Relaxed structures from a DFT study of CHCCH adsorbed on Ru(10-11)

They can include metastable forms and reference structures, such as a clean host or a free molecule. Learned potentials proposed many of the starting structures, and made any amorphous part.

A slab (C3H2Ru56), relaxed in rev-vdW-DF2 with the first 28 atoms held:
61
Lattice="9.7555 0 0 -4.8777 9.4871 0 0 0 22.5" pbc="T T F"
Ru 3.493 0 6
Ru 8.371 1.355 6
Ru 3.493 2.711 6
Ru -1.385 4.066 6
Ru 3.493 5.421 6
Ru -1.385 6.777 6
Ru 3.493 8.132 6
Ru 0.866 0 6.343
Ru 5.743 1.355 6.343
Ru 0.866 2.711 6.343
Ru 5.744 4.066 6.343
Ru 0.866 5.421 6.343
Ru 5.744 6.777 6.343
Ru 0.866 8.132 6.343
Ru 7.241 0 8.058
Ru 2.363 1.355 8.058
Ru 7.241 2.711 8.058
Ru 2.363 4.066 8.058
Ru -2.515 5.421 8.058
Ru 2.363 6.777 8.058
Ru -2.515 8.132 8.058
Ru 4.614 0 8.401
Ru -0.264 1.355 8.401
Ru 4.614 2.711 8.401
Ru -0.264 4.066 8.401
Ru 4.614 5.421 8.401
Ru -0.264 6.777 8.401
Ru 4.614 8.132 8.401
Ru 1.232 2.729 10.132
Ru 6.113 6.771 10.129
Ru 1.239 0.005 10.16
Ru 6.108 1.349 10.152
Ru 6.093 4.067 10.15
Ru 1.218 5.434 10.151
Ru 1.23 8.15 10.151
Ru 8.355 0.004 10.49
Ru 3.469 1.372 10.471
Ru 8.364 2.7 10.496
Ru 3.47 4.077 10.488
Ru -1.407 5.419 10.486
Ru 3.49 6.798 10.497
Ru -1.408 8.123 10.47
Ru 4.972 0.004 12.117
Ru 5.015 2.706 12.135
Ru 0.134 4.082 12.142
Ru 5.01 5.422 12.142
Ru 0.143 6.792 12.136
Ru 0.156 1.374 12.2
Ru 5.035 8.128 12.202
Ru 2.364 2.768 12.425
Ru 7.215 4.068 12.422
Ru 2.339 5.429 12.427
Ru -2.512 6.735 12.422
Ru 2.396 0.005 12.481
Ru 7.2 1.436 12.511
Ru 2.322 8.068 12.51
C 4.322 9.485 13.624
C 0.808 0.029 13.901
C 7.821 0.007 13.902
H 7.393 0.016 14.914
H 1.237 0.051 14.916

A slab (C3H2Ru56), relaxed in rev-vdW-DF2 with the first 28 atoms held:
61
Lattice="9.7555 0 0 -4.8777 9.4871 0 0 0 22.5" pbc="T T F"
Ru 3.493 0 6
Ru 8.371 1.355 6
Ru 3.493 2.711 6
Ru -1.385 4.066 6
Ru 3.493 5.421 6
Ru -1.385 6.777 6
Ru 3.493 8.132 6
Ru 0.866 0 6.343
Ru 5.743 1.355 6.343
Ru 0.866 2.711 6.343
Ru 5.744 4.066 6.343
Ru 0.866 5.421 6.343
Ru 5.744 6.777 6.343
Ru 0.866 8.132 6.343
Ru 7.241 0 8.058
Ru 2.363 1.355 8.058
Ru 7.241 2.711 8.058
Ru 2.363 4.066 8.058
Ru -2.515 5.421 8.058
Ru 2.363 6.777 8.058
Ru -2.515 8.132 8.058
Ru 4.614 0 8.401
Ru -0.264 1.355 8.401
Ru 4.614 2.711 8.401
Ru -0.264 4.066 8.401
Ru 4.614 5.421 8.401
Ru -0.264 6.777 8.401
Ru 4.614 8.132 8.401
Ru 6.11 1.378 10.128
Ru 6.098 4.08 10.149
Ru 1.24 5.426 10.136
Ru 6.092 6.782 10.114
Ru -3.657 9.48 10.15
Ru 1.212 2.715 10.154
Ru 1.236 8.13 10.168
Ru 8.332 0.004 10.488
Ru 3.477 1.345 10.487
Ru 8.354 2.712 10.495
Ru 3.47 4.064 10.492
Ru -1.407 5.439 10.485
Ru 3.49 6.761 10.456
Ru -1.415 8.134 10.489
Ru 0.143 1.344 12.146
Ru 4.998 2.735 12.137
Ru 0.138 4.061 12.136
Ru 5.019 5.442 12.141
Ru 4.994 8.114 12.145
Ru 5.02 0.05 12.18
Ru 0.122 6.734 12.192
Ru 2.325 0.01 12.446
Ru 7.245 1.427 12.424
Ru 2.34 2.713 12.425
Ru 7.213 4.068 12.422
Ru 2.359 5.415 12.428
Ru -2.539 6.761 12.537
Ru 2.385 8.153 12.524
C -0.112 8.196 13.744
C -1.154 7.308 13.956
C 1.095 8.863 13.99
H -1.265 6.776 14.914
H 1.346 9.425 14.898

A slab (C3H2Ru56), relaxed in rev-vdW-DF2 with the first 28 atoms held:
61
Lattice="9.7555 0 0 -4.8777 9.4871 0 0 0 22.5" pbc="T T F"
Ru 3.493 0 6
Ru 8.371 1.355 6
Ru 3.493 2.711 6
Ru -1.385 4.066 6
Ru 3.493 5.421 6
Ru -1.385 6.777 6
Ru 3.493 8.132 6
Ru 0.866 0 6.343
Ru 5.743 1.355 6.343
Ru 0.866 2.711 6.343
Ru 5.744 4.066 6.343
Ru 0.866 5.421 6.343
Ru 5.744 6.777 6.343
Ru 0.866 8.132 6.343
Ru 7.241 0 8.058
Ru 2.363 1.355 8.058
Ru 7.241 2.711 8.058
Ru 2.363 4.066 8.058
Ru -2.515 5.421 8.058
Ru 2.363 6.777 8.058
Ru -2.515 8.132 8.058
Ru 4.614 0 8.401
Ru -0.264 1.355 8.401
Ru 4.614 2.711 8.401
Ru -0.264 4.066 8.401
Ru 4.614 5.421 8.401
Ru -0.264 6.777 8.401
Ru 4.614 8.132 8.401
Ru 6.11 4.084 10.132
Ru 1.235 8.126 10.129
Ru 1.23 0.018 10.151
Ru 6.117 1.36 10.16
Ru 1.231 2.704 10.152
Ru 1.215 5.422 10.15
Ru 6.095 6.789 10.151
Ru 3.478 1.359 10.49
Ru 8.347 2.727 10.471
Ru 3.487 4.055 10.496
Ru -1.408 5.433 10.488
Ru 3.47 6.774 10.486
Ru -1.388 8.153 10.497
Ru 3.47 9.478 10.47
Ru 0.094 1.359 12.117
Ru 0.137 4.061 12.135
Ru 5.012 5.437 12.142
Ru 0.132 6.777 12.141
Ru 5.021 8.147 12.136
Ru 5.034 2.73 12.2
Ru 0.157 9.483 12.203
Ru 7.242 4.123 12.425
Ru 2.338 5.424 12.422
Ru -2.539 6.785 12.427
Ru 2.366 8.09 12.421
Ru 7.274 1.36 12.481
Ru 2.322 2.791 12.511
Ru -2.556 9.423 12.511
C 4.32 1.354 13.624
C 2.942 1.363 13.903
C 5.685 1.387 13.901
H 2.514 1.374 14.915
H 6.116 1.411 14.915
